Relaxed point defects in Tm5Te8 (R-3m)

Each is one defect in a periodic cell, named by the atoms that it adds and removes. Nearby atoms may have rearranged, and its site needn't be the most stable one. Unless it was free, the lattice is the bulk crystal's, which may come from another functional.

One Te vacancy (Te31Tm20), relaxed in r2SCAN+rVV10:
51
Lattice="0 9.7743 6.9583 8.4648 -4.8872 6.9583 8.4648 4.8872 -6.9583" pbc="T T T"
Te 6.381 3.684 -5.174
Te 10.548 3.684 -5.174
Te 8.465 7.293 -5.174
Te 6.376 1.262 -1.757
Te 10.553 1.262 -1.757
Te 4.281 4.891 -1.757
Te 12.649 4.891 -1.757
Te 6.37 8.508 -1.757
Te 10.56 8.508 -1.757
Tm 6.079 3.51 0.198
Tm 10.85 3.51 0.198
Tm 8.465 7.642 0.198
Te 8.465 2.464 1.692
Te 6.367 6.099 1.692
Te 10.563 6.099 1.692
Te 6.378 -1.21 1.764
Te 10.552 -1.21 1.764
Te 4.077 2.354 1.828
Te 12.852 2.354 1.828
Te 2.141 6.128 1.764
Te 14.788 6.128 1.764
Te 4.228 9.743 1.764
Te 12.702 9.743 1.764
Te 8.465 9.954 1.828
Tm 8.465 4.887 3.477
Te 6.313 3.645 5.144
Te 10.617 3.645 5.144
Te 8.465 7.372 5.144
Te 8.465 -0.001 5.184
Te 4.232 7.331 5.184
Te 12.698 7.331 5.184
Tm 6.39 -1.225 6.937
Tm 10.539 -1.225 6.937
Tm 4.238 2.447 6.942
Tm 8.465 2.437 6.926
Tm 12.691 2.447 6.942
Tm 2.134 6.147 6.937
Tm 6.343 6.112 6.926
Tm 10.587 6.112 6.926
Tm 14.796 6.147 6.937
Tm 4.209 9.74 6.937
Tm 12.721 9.74 6.937
Tm 8.465 9.768 6.942
Te 8.465 4.887 8.658
Tm 8.465 0.009 10.426
Tm 4.24 7.326 10.426
Tm 12.689 7.326 10.426
Te 8.465 2.491 12.106
Te 6.39 6.085 12.106
Te 10.54 6.085 12.106
Tm 8.465 4.887 13.908
